Relaxed structures from a DFT study of cyclo[C(C)CCHCHCH] adsorbed on Ni/Si-terminated NiSi(111)

They can include metastable forms and reference structures, such as a clean host or a free molecule. Learned potentials proposed many of the starting structures, and made any amorphous part.

A slab (C6H3Ni42Si48), relaxed in rev-vdW-DF2 with the first 51 atoms held:
99
Lattice="12.2077 0 0 -3.6401 9.4845 0 0 0 25" pbc="T T F"
Si 10.925 0.632 6
Si 5.643 3.794 6
Si 0.36 6.955 6
Ni 10.224 2.833 6.214
Ni 4.942 5.995 6.214
Ni -0.341 9.156 6.214
Si 5.426 0.475 6.349
Si 0.144 3.637 6.349
Si 7.069 6.798 6.349
Si 1.746 1.488 6.425
Si 8.671 4.65 6.425
Si 3.389 7.811 6.425
Ni 3.874 2.291 6.56
Ni -1.409 5.453 6.56
Ni 5.516 8.614 6.56
Si 8.455 1.331 6.774
Si 3.172 4.492 6.774
Si -2.11 7.654 6.774
Ni 6.365 2.25 7.511
Ni 1.083 5.412 7.511
Ni 8.008 8.573 7.511
Ni -0.119 1.743 7.78
Ni 6.806 4.905 7.78
Ni 1.523 8.066 7.78
Si 9.998 2.662 8.517
Si 4.716 5.824 8.517
Si -0.567 8.985 8.517
Ni 2.372 1.702 8.731
Ni 9.297 4.863 8.731
Ni 4.015 8.025 8.731
Si 6.102 0.357 8.942
Si 4.499 2.505 8.866
Si 0.82 3.518 8.942
Si -0.783 5.667 8.866
Si 7.745 6.68 8.942
Si 6.142 8.828 8.866
Ni 8.229 1.16 9.077
Ni 2.947 4.321 9.077
Ni -2.336 7.483 9.077
Si 0.603 0.2 9.291
Si 7.528 3.361 9.291
Si 2.246 6.522 9.291
Ni 10.721 1.119 10.028
Ni 5.438 4.28 10.028
Ni 0.156 7.441 10.028
Ni 4.236 0.612 10.296
Ni -1.046 3.773 10.296
Ni 5.879 6.934 10.296
Si 2.147 1.531 11.033
Si 9.072 4.692 11.033
Si 3.789 7.854 11.033
Ni 6.713 0.572 11.207
Ni 1.427 3.732 11.232
Ni 8.354 6.891 11.291
Si 8.861 1.355 11.404
Si 3.569 4.545 11.401
Si -1.696 7.674 11.427
Si 6.852 8.717 11.396
Si 5.138 2.392 11.483
Si -0.114 5.54 11.489
Ni 0.411 0.016 11.584
Ni 7.297 3.147 11.566
Ni 2.019 6.378 11.594
Si -0.338 2.228 11.806
Si 6.596 5.366 11.798
Si 1.322 8.569 11.85
Ni 4.484 6.316 12.581
Ni -0.755 9.483 12.566
Ni 9.676 3.096 12.716
Ni 4.998 8.867 12.672
Ni 3.227 2.652 12.827
Ni -2 5.776 12.865
Si 6.375 0.639 13.507
Si 1.211 3.454 13.623
Ni 7.447 8.795 13.612
Ni 5.624 2.741 13.729
Ni 0.417 5.724 13.718
Si 8.177 6.552 13.679
Si 0.97 0.097 13.94
Si 7.773 3.535 13.883
Si 2.559 6.398 13.914
Si 9.55 1.052 14.023
Ni -0.535 1.866 14.006
Si 4.086 4.472 14.025
Ni 6.283 5.155 14.003
Si -1.035 7.602 14.041
Ni 1.179 8.371 14.145
Si 4.071 1.077 14.347
Si -1.094 4.105 14.295
Si 5.837 7.34 14.302
C 7.904 0.235 14.458
C 2.791 7.8 15.27
C 4.032 8.59 15.277
C 5.014 7.894 16.116
C 2.952 6.871 16.417
H 5.816 8.453 16.611
H 2.167 6.198 16.762
C 4.242 6.888 16.866
H 4.661 6.247 17.639

A slab (C6H3Ni42Si48), relaxed in rev-vdW-DF2 with the first 51 atoms held:
99
Lattice="12.2077 0 0 -3.6401 9.4845 0 0 0 25" pbc="T T F"
Si 10.925 0.632 6
Si 5.643 3.794 6
Si 0.36 6.955 6
Ni 10.224 2.833 6.214
Ni 4.942 5.995 6.214
Ni -0.341 9.156 6.214
Si 5.426 0.475 6.349
Si 0.144 3.637 6.349
Si 7.069 6.798 6.349
Si 1.746 1.488 6.425
Si 8.671 4.65 6.425
Si 3.389 7.811 6.425
Ni 3.874 2.291 6.56
Ni -1.409 5.453 6.56
Ni 5.516 8.614 6.56
Si 8.455 1.331 6.774
Si 3.172 4.492 6.774
Si -2.11 7.654 6.774
Ni 6.365 2.25 7.511
Ni 1.083 5.412 7.511
Ni 8.008 8.573 7.511
Ni -0.119 1.743 7.78
Ni 6.806 4.905 7.78
Ni 1.523 8.066 7.78
Si 9.998 2.662 8.517
Si 4.716 5.824 8.517
Si -0.567 8.985 8.517
Ni 2.372 1.702 8.731
Ni 9.297 4.863 8.731
Ni 4.015 8.025 8.731
Si 6.102 0.357 8.942
Si 4.499 2.505 8.866
Si 0.82 3.518 8.942
Si -0.783 5.667 8.866
Si 7.745 6.68 8.942
Si 6.142 8.828 8.866
Ni 8.229 1.16 9.077
Ni 2.947 4.321 9.077
Ni -2.336 7.483 9.077
Si 0.603 0.2 9.291
Si 7.528 3.361 9.291
Si 2.246 6.522 9.291
Ni 10.721 1.119 10.028
Ni 5.438 4.28 10.028
Ni 0.156 7.441 10.028
Ni 4.236 0.612 10.296
Ni -1.046 3.773 10.296
Ni 5.879 6.934 10.296
Si 2.147 1.531 11.033
Si 9.072 4.692 11.033
Si 3.789 7.854 11.033
Ni 1.4 3.707 11.229
Ni 6.712 0.559 11.279
Ni 8.365 6.896 11.28
Si 8.859 1.295 11.434
Si 3.557 4.472 11.408
Si -0.077 5.552 11.441
Si -1.693 7.649 11.446
Si 6.821 8.698 11.424
Si 5.193 2.383 11.46
Ni 7.348 3.132 11.55
Ni 0.413 0.009 11.591
Ni 2.043 6.317 11.567
Si -0.38 2.209 11.734
Si 6.617 5.364 11.782
Si 1.316 8.542 11.784
Ni 4.492 6.252 12.53
Ni 9.78 3.074 12.554
Ni -0.823 9.442 12.597
Ni 3.301 2.569 12.79
Ni -1.919 5.687 12.838
Ni 4.982 8.875 12.803
Ni 0.993 1.903 13.483
Si 8.242 6.394 13.642
Ni 7.485 8.614 13.61
Si 6.64 0.206 13.707
Ni 5.856 2.467 13.676
Ni 0.546 5.709 13.727
Si 10.665 1.294 13.904
Si 7.938 3.365 13.855
Si 2.657 6.579 13.889
Si -0.821 3.982 13.978
Si 4.32 4.311 13.954
Ni 6.417 5.013 14.003
Si -0.997 7.455 14.013
Ni 1.131 8.234 13.976
Si 4.246 0.957 14.146
Si 5.848 7.21 14.177
Si 1.972 3.985 14.275
Si -2.69 9.02 14.401
C -0.445 2.427 14.9
C 1.441 0.887 15.594
C 0.756 2.148 15.621
C 2.725 1.1 16.246
C 1.69 3.184 16.166
H 3.382 0.3 16.588
C 2.844 2.436 16.618
H 1.319 4.022 16.768
H 3.68 2.869 17.167

A slab (C6H3Ni42Si48), relaxed in rev-vdW-DF2 with the first 51 atoms held:
99
Lattice="12.2077 0 0 -3.6401 9.4845 0 0 0 25" pbc="T T F"
Si 10.925 0.632 6
Si 5.643 3.794 6
Si 0.36 6.955 6
Ni 10.224 2.833 6.214
Ni 4.942 5.995 6.214
Ni -0.341 9.156 6.214
Si 5.426 0.475 6.349
Si 0.144 3.637 6.349
Si 7.069 6.798 6.349
Si 1.746 1.488 6.425
Si 8.671 4.65 6.425
Si 3.389 7.811 6.425
Ni 3.874 2.291 6.56
Ni -1.409 5.453 6.56
Ni 5.516 8.614 6.56
Si 8.455 1.331 6.774
Si 3.172 4.492 6.774
Si -2.11 7.654 6.774
Ni 6.365 2.25 7.511
Ni 1.083 5.412 7.511
Ni 8.008 8.573 7.511
Ni -0.119 1.743 7.78
Ni 6.806 4.905 7.78
Ni 1.523 8.066 7.78
Si 9.998 2.662 8.517
Si 4.716 5.824 8.517
Si -0.567 8.985 8.517
Ni 2.372 1.702 8.731
Ni 9.297 4.863 8.731
Ni 4.015 8.025 8.731
Si 6.102 0.357 8.942
Si 4.499 2.505 8.866
Si 0.82 3.518 8.942
Si -0.783 5.667 8.866
Si 7.745 6.68 8.942
Si 6.142 8.828 8.866
Ni 8.229 1.16 9.077
Ni 2.947 4.321 9.077
Ni -2.336 7.483 9.077
Si 0.603 0.2 9.291
Si 7.528 3.361 9.291
Si 2.246 6.522 9.291
Ni 10.721 1.119 10.028
Ni 5.438 4.28 10.028
Ni 0.156 7.441 10.028
Ni 4.236 0.612 10.296
Ni -1.046 3.773 10.296
Ni 5.879 6.934 10.296
Si 2.147 1.531 11.033
Si 9.072 4.692 11.033
Si 3.789 7.854 11.033
Ni 1.418 3.71 11.232
Ni 6.708 0.558 11.284
Ni 8.353 6.887 11.255
Si 3.588 4.513 11.364
Si -0.128 5.57 11.442
Si -1.722 7.694 11.426
Si 8.866 1.327 11.463
Si 5.214 2.382 11.453
Si 6.802 8.701 11.48
Ni 0.384 0.051 11.637
Ni 7.345 3.146 11.565
Ni 2.018 6.292 11.597
Si -0.43 2.228 11.765
Si 6.589 5.378 11.802
Si 1.301 8.544 11.796
Ni 9.763 3.128 12.634
Ni 4.453 6.288 12.569
Ni -0.823 9.483 12.584
Ni 3.332 2.577 12.716
Ni -1.975 5.759 12.848
Ni 4.911 8.912 12.8
Ni 1.015 2.07 13.495
Si 1.864 4.236 13.553
Si 8.162 6.485 13.628
Si 6.543 0.295 13.702
Ni 5.778 2.522 13.714
Ni 7.384 8.722 13.701
Ni 0.454 5.911 13.763
Si 7.861 3.448 13.867
Si 2.622 6.789 13.892
Si 10.718 1.427 14.013
Si 4.25 4.317 13.977
Ni 6.334 5.092 14.026
Si -1.09 7.574 14.002
Ni 1.047 8.362 13.993
Si -0.843 4.112 14.072
Si 5.763 7.294 14.226
Si 4.065 1.073 14.306
Si -2.75 9.154 14.321
C -0.354 2.567 14.97
C 1.548 1.028 15.412
C 0.861 2.257 15.679
C 2.937 1.167 15.969
C 1.734 3.109 16.481
H 3.304 0.321 16.572
C 2.928 2.476 16.66
H 1.461 4.099 16.846
H 3.775 2.863 17.226

A slab (C6H3Ni42Si48), relaxed in rev-vdW-DF2 with the first 51 atoms held:
99
Lattice="12.2077 0 0 -3.6401 9.4845 0 0 0 25" pbc="T T F"
Si 10.925 0.632 6
Si 5.643 3.794 6
Si 0.36 6.955 6
Ni 10.224 2.833 6.214
Ni 4.942 5.995 6.214
Ni -0.341 9.156 6.214
Si 5.426 0.475 6.349
Si 0.144 3.637 6.349
Si 7.069 6.798 6.349
Si 1.746 1.488 6.425
Si 8.671 4.65 6.425
Si 3.389 7.811 6.425
Ni 3.874 2.291 6.56
Ni -1.409 5.453 6.56
Ni 5.516 8.614 6.56
Si 8.455 1.331 6.774
Si 3.172 4.492 6.774
Si -2.11 7.654 6.774
Ni 6.365 2.25 7.511
Ni 1.083 5.412 7.511
Ni 8.008 8.573 7.511
Ni -0.119 1.743 7.78
Ni 6.806 4.905 7.78
Ni 1.523 8.066 7.78
Si 9.998 2.662 8.517
Si 4.716 5.824 8.517
Si -0.567 8.985 8.517
Ni 2.372 1.702 8.731
Ni 9.297 4.863 8.731
Ni 4.015 8.025 8.731
Si 6.102 0.357 8.942
Si 4.499 2.505 8.866
Si 0.82 3.518 8.942
Si -0.783 5.667 8.866
Si 7.745 6.68 8.942
Si 6.142 8.828 8.866
Ni 8.229 1.16 9.077
Ni 2.947 4.321 9.077
Ni -2.336 7.483 9.077
Si 0.603 0.2 9.291
Si 7.528 3.361 9.291
Si 2.246 6.522 9.291
Ni 10.721 1.119 10.028
Ni 5.438 4.28 10.028
Ni 0.156 7.441 10.028
Ni 4.236 0.612 10.296
Ni -1.046 3.773 10.296
Ni 5.879 6.934 10.296
Si 2.147 1.531 11.033
Si 9.072 4.692 11.033
Si 3.789 7.854 11.033
Ni 6.729 0.547 11.211
Ni 8.376 6.875 11.219
Ni 1.426 3.704 11.269
Si 8.867 1.343 11.421
Si 3.559 4.508 11.423
Si -1.699 7.662 11.421
Si 5.192 2.368 11.47
Si -0.104 5.539 11.523
Si 6.8 8.684 11.501
Ni 7.323 3.169 11.594
Ni 2.035 6.324 11.588
Ni -3.267 9.479 11.567
Si -0.345 2.217 11.773
Si 6.631 5.388 11.784
Si 1.3 8.557 11.777
Ni 4.493 6.297 12.537
Ni -0.809 9.477 12.531
Ni 9.749 3.138 12.611
Ni 3.316 2.62 12.818
Ni -2.001 5.815 12.918
Ni 4.871 8.928 12.868
Si 6.504 0.406 13.589
Si 8.152 6.6 13.618
Ni 5.667 2.584 13.737
Si 1.317 2.837 13.694
Ni 0.488 5.946 13.726
Ni 7.303 8.807 13.728
Si 2.695 6.831 13.848
Si 0.864 0.032 13.938
Ni -0.658 1.752 13.918
Si 7.793 3.205 13.994
Ni 6.385 5.036 13.977
Ni 1.082 8.383 13.983
Si 9.365 1.215 14.051
Si 4.179 4.405 14.059
Si -1.103 7.666 14.071
Si -1.078 4.119 14.202
Si 4.114 1.025 14.314
Si 5.817 7.218 14.256
C 0.692 4.232 14.753
C 2.979 5.308 15.284
C 1.516 5.07 15.552
C 3.406 6.136 16.389
H 4.429 6.479 16.536
C 1.174 5.796 16.725
H 0.171 5.831 17.148
C 2.319 6.422 17.227
H 2.363 7.051 18.114

A slab (C6H3Ni42Si48), relaxed in rev-vdW-DF2 with the first 51 atoms held:
99
Lattice="12.2077 0 0 -3.6401 9.4845 0 0 0 25" pbc="T T F"
Si 10.925 0.632 6
Si 5.643 3.794 6
Si 0.36 6.955 6
Ni 10.224 2.833 6.214
Ni 4.942 5.995 6.214
Ni -0.341 9.156 6.214
Si 5.426 0.475 6.349
Si 0.144 3.637 6.349
Si 7.069 6.798 6.349
Si 1.746 1.488 6.425
Si 8.671 4.65 6.425
Si 3.389 7.811 6.425
Ni 3.874 2.291 6.56
Ni -1.409 5.453 6.56
Ni 5.516 8.614 6.56
Si 8.455 1.331 6.774
Si 3.172 4.492 6.774
Si -2.11 7.654 6.774
Ni 6.365 2.25 7.511
Ni 1.083 5.412 7.511
Ni 8.008 8.573 7.511
Ni -0.119 1.743 7.78
Ni 6.806 4.905 7.78
Ni 1.523 8.066 7.78
Si 9.998 2.662 8.517
Si 4.716 5.824 8.517
Si -0.567 8.985 8.517
Ni 2.372 1.702 8.731
Ni 9.297 4.863 8.731
Ni 4.015 8.025 8.731
Si 6.102 0.357 8.942
Si 4.499 2.505 8.866
Si 0.82 3.518 8.942
Si -0.783 5.667 8.866
Si 7.745 6.68 8.942
Si 6.142 8.828 8.866
Ni 8.229 1.16 9.077
Ni 2.947 4.321 9.077
Ni -2.336 7.483 9.077
Si 0.603 0.2 9.291
Si 7.528 3.361 9.291
Si 2.246 6.522 9.291
Ni 10.721 1.119 10.028
Ni 5.438 4.28 10.028
Ni 0.156 7.441 10.028
Ni 4.236 0.612 10.296
Ni -1.046 3.773 10.296
Ni 5.879 6.934 10.296
Si 2.147 1.531 11.033
Si 9.072 4.692 11.033
Si 3.789 7.854 11.033
Ni 1.432 3.744 11.212
Ni 8.355 6.89 11.235
Ni 6.715 0.565 11.281
Si 8.869 1.354 11.426
Si 5.208 2.393 11.396
Si 3.585 4.536 11.397
Si -1.717 7.691 11.401
Si -0.133 5.55 11.484
Si 6.817 8.7 11.483
Ni 0.379 0.054 11.61
Ni 7.327 3.177 11.582
Ni 2.021 6.314 11.56
Si -0.311 2.245 11.832
Si 6.588 5.392 11.808
Si 1.308 8.535 11.824
Ni -0.801 9.469 12.53
Ni 3.336 2.58 12.633
Ni 9.8 3.163 12.567
Ni 4.392 6.267 12.73
Ni -2.031 5.795 12.835
Ni 4.93 8.934 12.858
Si 1.161 3.726 13.545
Ni 5.779 2.461 13.63
Si 8.152 6.595 13.627
Si 6.522 0.256 13.664
Ni 0.39 5.869 13.721
Ni 7.356 8.876 13.712
Si 7.881 3.233 13.94
Si 2.486 6.781 13.858
Si 9.542 1.26 14.03
Si 4.281 4.218 14.036
Ni 6.398 5.023 14.005
Si -1.157 7.609 14.033
Si -2.691 9.465 13.987
Ni -0.433 1.99 14.084
Ni 0.982 8.398 14.055
Si 3.984 1.117 14.303
Si -1.174 4.202 14.332
Si 5.847 7.266 14.296
C 2.704 3.304 14.469
C 1.251 1.349 15.293
C 2.539 2.164 15.425
C 0.857 1.062 16.617
H 0.01 0.425 16.876
C 2.76 2.296 16.854
H 3.581 2.87 17.284
C 1.771 1.627 17.546
H 1.706 1.528 18.629
